Relaxed structures from a DFT study of Fe on Si's site in SiC (F-43m)

They can include metastable forms and reference structures, such as a clean host or a free molecule. Learned potentials proposed many of the starting structures, and made any amorphous part.

A periodic cell (C128FeSi127, net moment 4 μB), relaxed in r2SCAN:
256
Lattice="-8.7133 8.7133 8.7133 8.7133 -8.7133 8.7133 8.7133 8.7133 -8.7133" pbc="T T T"
Si 4.356 4.357 -4.357
Si 6.535 6.536 -4.363
C 3.269 3.27 -3.265
C 7.625 3.268 -3.269
C 11.978 3.269 -3.268
C 5.447 5.448 -3.271
C 9.801 5.448 -3.273
C 3.267 7.625 -3.269
C 7.625 7.626 -3.276
C 5.448 9.802 -3.273
C 3.269 11.978 -3.268
Si 4.364 2.183 -2.179
Si 8.713 2.179 -2.178
Si 13.065 2.183 -2.175
Si 2.182 4.364 -2.179
Si 6.538 4.36 -2.181
Si 10.889 4.361 -2.18
Si 4.359 6.538 -2.181
Si 8.713 6.538 -2.183
Si 2.179 8.714 -2.178
Si 6.537 8.714 -2.183
Si 4.36 10.889 -2.18
Si 2.182 13.066 -2.175
C 3.28 1.096 -1.087
C 7.625 1.09 -1.089
C 11.976 1.091 -1.089
C 1.096 3.281 -1.087
C 5.451 3.273 -1.09
C 9.801 3.271 -1.09
C 7.626 5.45 -1.091
C 3.272 5.452 -1.09
C 1.09 7.625 -1.089
C 5.449 7.626 -1.091
C 3.27 9.801 -1.09
C 1.09 11.977 -1.089
Fe -0.001 0 0
Si 4.363 0 0
Si 8.713 0 0
Si 13.062 0 0
Si 2.201 2.202 -0.007
Si 6.537 2.181 0
Si 10.888 2.181 0
Si -0.001 4.364 0
Si 4.368 4.369 -0.002
Si 8.713 4.36 0
Si 2.181 6.538 0
Si 6.539 6.54 0
Si -0.001 8.713 0
Si 4.36 8.713 0
Si 2.181 10.889 0
Si -0.001 13.063 0
C 7.625 -1.09 1.089
C 11.976 -1.091 1.089
C 5.449 1.091 1.089
C 9.801 1.09 1.089
C 14.145 1.096 1.087
C 1.152 1.153 1.1
C 3.286 3.287 1.087
C 7.625 3.271 1.09
C 11.974 3.273 1.091
C 1.09 5.45 1.089
C 9.8 5.45 1.092
C 5.453 5.454 1.09
C -1.091 7.625 1.089
C 3.27 7.625 1.09
C 7.626 7.627 1.092
C 1.09 9.802 1.089
C 5.449 9.8 1.092
C 3.272 11.975 1.091
C 1.096 14.146 1.088
Si 8.713 -2.179 2.179
Si 2.187 -0.005 2.163
Si 6.536 0 2.178
Si 10.889 0 2.178
Si 15.238 0.005 2.163
Si -0.005 2.188 2.163
Si 4.36 2.183 2.175
Si 8.712 2.179 2.179
Si 13.062 2.183 2.179
Si 2.182 4.361 2.175
Si 6.537 4.361 2.18
Si 10.888 4.36 2.181
Si -0.001 6.537 2.178
Si 4.36 6.537 2.18
Si 8.712 6.538 2.184
Si -2.18 8.714 2.179
Si 2.179 8.713 2.179
Si 6.537 8.713 2.184
Si -0.001 10.89 2.178
Si 4.359 10.888 2.181
Si 2.182 13.063 2.179
Si 0.004 15.239 2.163
C 7.625 -3.268 3.269
C 11.978 -3.269 3.268
C 1.088 -1.088 3.251
C 5.448 -1.09 3.267
C 9.801 -1.089 3.267
C 14.154 -1.09 3.264
C -1.089 1.089 3.251
C 3.272 1.09 3.264
C 7.624 1.089 3.267
C 11.977 1.09 3.267
C 1.09 3.272 3.264
C 5.448 3.269 3.268
C 9.801 3.268 3.269
C -1.091 5.449 3.267
C 3.269 5.448 3.268
C 7.624 5.448 3.273
C -3.269 7.625 3.269
C 1.088 7.625 3.267
C 5.448 7.625 3.273
C -1.09 9.802 3.267
C 3.267 9.801 3.269
C -3.27 11.978 3.268
C 1.09 11.978 3.267
C -1.091 14.154 3.264
Si 2.177 -2.177 4.348
Si -0.001 0 4.343
Si -2.178 2.177 4.348
Si 4.356 -4.357 4.357
Si 8.714 -4.355 4.359
Si 6.535 -2.178 4.358
Si 10.891 -2.177 4.356
Si 4.357 -0.001 4.354
Si 8.713 0 4.357
Si 13.068 0.002 4.354
Si 2.177 2.178 4.35
Si 6.534 2.177 4.356
Si 10.89 2.178 4.358
Si -4.358 4.357 4.357
Si -0.002 4.358 4.354
Si 4.356 4.356 4.356
Si 8.711 4.355 4.359
Si -2.179 6.536 4.358
Si 2.177 6.535 4.356
Si 6.535 6.536 4.365
Si -4.356 8.715 4.359
Si -0.001 8.713 4.357
Si 4.355 8.712 4.359
Si -2.178 10.892 4.356
Si 2.178 10.891 4.358
Si 0.001 13.069 4.354
C 7.623 -5.441 5.449
C 5.443 -3.265 5.445
C 9.803 -3.264 5.446
C 3.264 -1.089 5.44
C 7.624 -1.088 5.446
C 1.087 1.088 5.437
C 5.445 1.088 5.444
C 9.802 1.089 5.446
C -1.089 3.265 5.44
C 3.265 3.266 5.443
C 7.623 3.264 5.446
C -3.266 5.444 5.445
C 1.087 5.445 5.444
C 5.443 5.444 5.448
C 9.803 5.441 5.449
C -5.442 7.623 5.449
C -1.089 7.624 5.446
C 3.264 7.623 5.446
C -3.265 9.804 5.446
C 1.088 9.802 5.446
C 5.44 9.804 5.449
C 7.624 7.625 5.463
Si 6.53 -4.352 6.538
Si 4.352 -2.176 6.533
Si 8.713 -2.176 6.536
Si 2.175 0 6.53
Si 6.533 0 6.535
Si -0.001 2.176 6.53
Si 4.353 2.175 6.532
Si 8.713 2.177 6.536
Si 6.53 4.349 6.535
Si -2.177 4.353 6.533
Si 2.174 4.353 6.532
Si -4.353 6.53 6.538
Si -0.001 6.534 6.535
Si 4.349 6.531 6.535
Si -2.177 8.713 6.536
Si 2.176 8.713 6.536
Si 8.717 -6.526 6.551
Si 8.708 6.526 6.551
Si -6.526 8.718 6.551
Si 6.525 8.709 6.551
C 7.56 -7.56 7.613
C 5.426 -5.426 7.626
C 3.259 -3.259 7.623
C 7.622 -3.264 7.625
C 1.086 -1.087 7.622
C 5.442 -1.088 7.623
C -1.087 1.087 7.622
C 3.263 1.087 7.622
C 7.622 1.088 7.625
C -3.26 3.259 7.623
C 1.086 3.264 7.622
C 5.44 3.262 7.623
C -5.427 5.426 7.627
C -1.089 5.443 7.623
C 3.261 5.44 7.623
C 7.616 5.433 7.626
C -7.561 7.561 7.614
C -3.264 7.623 7.625
C 1.088 7.623 7.625
C 5.432 7.617 7.626
Si 6.511 -6.512 8.72
Si 4.344 -4.345 8.715
Si 2.173 -2.173 8.714
Si 6.531 -2.176 8.714
Si -0.001 0 8.714
Si 4.352 0 8.714
Si -2.174 2.173 8.714
Si 2.173 2.173 8.713
Si 6.531 2.176 8.713
Si -4.346 4.345 8.715
Si 4.344 4.345 8.712
Si -0.001 4.353 8.714
Si -6.512 6.512 8.72
Si -2.176 6.532 8.714
Si 2.175 6.532 8.713
Si 6.511 6.512 8.707
C 7.617 -5.433 9.801
C 5.44 -3.261 9.804
C 3.263 -1.087 9.805
C 1.086 1.087 9.805
C 5.442 1.088 9.804
C -1.088 3.264 9.805
C 3.259 3.259 9.804
C 7.622 3.264 9.802
C -3.262 5.44 9.804
C 1.087 5.443 9.804
C 5.426 5.426 9.801
C -5.433 7.617 9.801
C 7.56 7.561 9.813
Si 6.53 -4.349 10.893
Si 4.353 -2.175 10.895
Si 2.175 0 10.897
Si 0 2.176 10.897
Si 4.352 2.176 10.894
Si -2.176 4.353 10.895
Si 2.175 4.353 10.894
Si 6.53 4.352 10.889
Si -4.35 6.531 10.892
Si 4.352 6.53 10.889
C 5.443 -5.444 11.979
C 3.265 -3.266 11.984
C 1.087 -1.088 11.99
C -1.088 1.088 11.99
C 3.264 1.089 11.987
C -3.266 3.266 11.984
C 1.088 3.265 11.987
C -5.445 5.444 11.979
Si 2.177 -2.177 13.077
Si -0.001 0 13.084
Si -2.178 2.178 13.077
Si 2.177 2.177 13.079
C 1.088 1.089 14.176

A periodic cell (C128FeSi127, charge -1, net moment 5 μB), relaxed in r2SCAN:
256
Lattice="-8.7133 8.7133 8.7133 8.7133 -8.7133 8.7133 8.7133 8.7133 -8.7133" pbc="T T T"
C 7.622 7.624 -7.624
Si 8.713 6.536 -6.533
Si 6.534 8.713 -6.534
C 7.622 5.451 -5.44
C 5.444 7.625 -5.445
C 9.801 7.624 -5.446
C 5.445 11.976 -5.441
Si 4.356 4.355 -4.357
Si 8.713 4.358 -4.355
Si 6.534 6.537 -4.354
Si 6.534 10.89 -4.354
Si 4.355 13.069 -4.355
C 7.622 3.267 -3.267
C 11.979 3.267 -3.267
C 5.444 5.446 -3.267
C 9.8 5.445 -3.267
C 3.266 7.624 -3.267
C 7.623 7.625 -3.266
C 5.444 9.801 -3.266
C 3.267 11.981 -3.267
Si 8.71 2.176 -2.178
Si 13.069 2.181 -2.177
Si 2.182 4.352 -2.18
Si 6.534 4.357 -2.178
Si 10.886 4.353 -2.176
Si 4.353 6.536 -2.178
Si 8.714 6.536 -2.177
Si 6.534 8.713 -2.178
Si 4.353 10.891 -2.177
Si 2.181 13.074 -2.176
C 3.267 1.089 -1.089
C 7.622 1.088 -1.089
C 11.98 1.09 -1.089
C 16.335 1.09 -1.09
C 1.089 3.267 -1.089
C 5.445 3.267 -1.089
C 9.797 3.263 -1.089
C 3.267 5.445 -1.089
C 7.623 5.446 -1.089
C 11.966 5.432 -1.089
C 1.089 7.624 -1.088
C 5.444 7.625 -1.09
C 3.266 9.803 -1.088
C 7.623 9.801 -1.09
C 1.102 11.995 -1.089
C 5.444 11.98 -1.089
Si 4.356 0.001 0.003
Si 8.712 0 0.003
Si 13.071 0 -0.002
Si 17.423 0 -0.002
Si 2.176 2.179 0
Si 6.533 2.178 0.003
Si 10.889 2.178 0.001
Si 4.355 4.358 0
Si 8.711 4.355 0.001
Si 13.067 4.358 0.002
Si 2.174 6.538 -0.002
Si 6.534 6.537 -0.002
Si 10.891 6.533 0.002
Si -0.001 8.724 0.001
Si 4.353 8.714 0
Si 2.176 10.894 0.003
Si 6.534 10.889 -0.001
Si 0.001 13.069 0.003
C 3.266 -1.089 1.089
C 7.623 -1.089 1.09
C 1.083 1.089 1.085
C 5.444 1.09 1.09
C 9.802 1.089 1.089
C 14.158 1.09 1.089
C -1.09 3.267 1.09
C 3.265 3.269 1.087
C 7.623 3.268 1.089
C 11.978 3.265 1.091
C 1.087 5.447 1.089
C 9.799 5.444 1.091
C 5.445 5.451 1.085
C -1.09 7.624 1.091
C 3.267 7.624 1.09
C 7.623 7.625 1.089
C 1.102 9.802 1.104
C 5.445 9.802 1.089
C -1.091 11.995 1.104
C 3.269 11.983 1.091
C 1.09 14.162 1.091
Si 4.358 -2.176 2.182
Si 8.714 -2.18 2.18
Si 13.07 -2.179 2.178
Si 2.173 0.002 2.175
Si 6.534 0 2.185
Si 10.895 -0.002 2.175
Si -0.002 2.179 2.177
Si 4.354 2.18 2.18
Si 8.709 2.176 2.182
Si 13.068 2.178 2.18
Si -2.181 4.353 2.183
Si 2.176 4.359 2.177
Si 6.532 4.361 2.175
Si 10.889 4.355 2.18
Si -0.004 6.538 2.176
Si 4.355 6.536 2.177
Si 8.712 6.534 2.18
Si 2.181 8.715 2.183
Si 6.534 8.713 2.179
Si 0.001 10.894 2.178
Si 4.356 10.892 2.18
Si -2.178 13.074 2.183
Si 2.179 13.072 2.181
C 3.267 -3.267 3.269
C 5.444 -1.09 3.267
C 9.815 -1.089 3.254
C -1.09 1.089 3.268
C 3.253 1.089 3.254
C 7.624 1.09 3.267
C 11.981 1.089 3.268
C 1.086 3.269 3.266
C 5.445 3.282 3.254
C 9.801 3.267 3.269
C -1.09 5.446 3.269
C 3.265 5.449 3.266
C 7.623 5.447 3.267
C 11.978 5.444 3.27
C -3.269 7.624 3.267
C 1.088 7.624 3.269
C 5.445 7.624 3.268
C 9.797 7.625 3.273
C -1.09 9.803 3.268
C 3.271 9.802 3.273
C -3.269 11.981 3.269
C 1.09 11.983 3.271
C 5.445 11.98 3.268
Si 4.358 -4.353 4.36
Si 8.714 -4.356 4.355
Si 2.18 -2.176 4.36
Si 6.544 -2.178 4.357
Si 10.89 -2.18 4.355
Si 0.001 0.001 4.358
Si 4.356 0.01 4.357
Si 8.712 -0.01 4.357
Si 13.067 -0.001 4.358
Si 2.178 2.18 4.355
Si 6.524 2.179 4.357
Si 10.887 2.176 4.36
Si -0.002 4.358 4.357
Si 4.354 4.356 4.355
Si 8.71 4.353 4.36
Si -2.18 6.536 4.355
Si 2.176 6.536 4.356
Si 6.534 6.533 4.358
Si 10.889 6.534 4.358
Si -0.002 8.714 4.355
Si 4.358 8.714 4.359
Si 8.71 8.713 4.359
Si -2.179 10.891 4.355
Si 2.179 10.893 4.358
C 7.623 -5.445 5.446
C 5.444 -3.268 5.446
C 9.815 -3.281 5.447
C 7.689 -1.155 5.38
C 3.265 -1.09 5.446
C 1.089 1.09 5.446
C 9.802 1.09 5.446
C 5.378 1.156 5.38
C -1.09 3.267 5.447
C 3.253 3.282 5.447
C 7.624 3.269 5.446
C -3.268 5.446 5.446
C 5.444 5.445 5.446
C 9.802 5.447 5.446
C 1.083 5.451 5.447
C -5.447 7.625 5.446
C -1.092 7.626 5.446
C 3.267 7.624 5.447
C 7.622 7.624 5.447
C -3.267 9.801 5.446
C 1.088 9.802 5.446
C 5.446 9.803 5.448
C -5.442 11.976 5.447
Si 8.712 -6.533 6.535
Si 6.534 -4.35 6.535
Si 4.356 -2.178 6.546
Si 8.712 -2.178 6.525
Si 2.183 0 6.536
Fe 6.534 0.001 6.535
Si 10.884 0 6.536
Si 0.001 2.178 6.535
Si 4.356 2.178 6.525
Si 8.712 2.178 6.546
Si -2.179 4.357 6.536
Si 2.173 4.361 6.534
Si 6.534 4.351 6.535
Si -4.356 6.537 6.536
Si -0.003 6.537 6.535
Si 4.356 6.533 6.535
Si 8.712 6.533 6.536
Si -6.536 8.713 6.535
Si -2.18 8.713 6.535
Si 2.177 8.714 6.536
Si 6.534 8.713 6.535
Si -4.356 10.89 6.535
C 5.444 -5.445 7.625
C 7.623 -3.268 7.625
C 1.088 -1.09 7.625
C 3.265 1.09 7.625
C 1.087 3.268 7.625
C 5.444 3.269 7.625
C -1.091 5.446 7.625
C 3.266 5.447 7.625
C 7.624 5.445 7.625
C -5.442 5.451 7.624
C -7.626 7.624 7.624
C -3.267 7.626 7.625
C 1.088 7.625 7.625
C 5.446 7.624 7.624
C 5.379 -1.155 7.691
C 7.689 1.156 7.691
Si 6.533 -6.533 8.713
Si 8.709 -4.353 8.711
Si 6.524 -2.178 8.714
Si 0.001 -0.001 8.713
Si 4.356 -0.01 8.714
Si 2.18 2.176 8.711
Si 6.544 2.178 8.714
Si -4.357 4.358 8.715
Si 0 4.355 8.713
Si 4.358 4.353 8.711
Si -6.535 6.536 8.714
Si -2.179 6.536 8.716
Si 2.179 6.535 8.713
Si 6.534 6.533 8.713
C 5.445 -3.281 9.817
C 3.252 -1.089 9.817
C 1.087 1.089 9.804
C 5.444 1.09 9.804
C -1.091 3.263 9.798
C 3.267 3.267 9.802
C -3.269 5.445 9.802
C 1.09 5.444 9.801
C 5.445 5.447 9.804
C 3.271 7.625 9.798
Si 4.354 -2.18 10.891
Si 2.173 -0.002 10.896
Si 6.534 0 10.886
Si -0.001 2.178 10.891
Si 4.358 2.176 10.889
Si -2.178 4.353 10.888
Si 2.179 4.355 10.891
C -1.091 1.089 11.982
C 3.266 1.089 11.982
C 1.09 3.265 11.98
C -1.091 5.432 11.968
C 3.269 5.444 11.98
Si 4.356 0 13.068
Si -2.179 2.181 13.071
Si 2.179 2.178 13.07
C 1.088 1.089 14.16
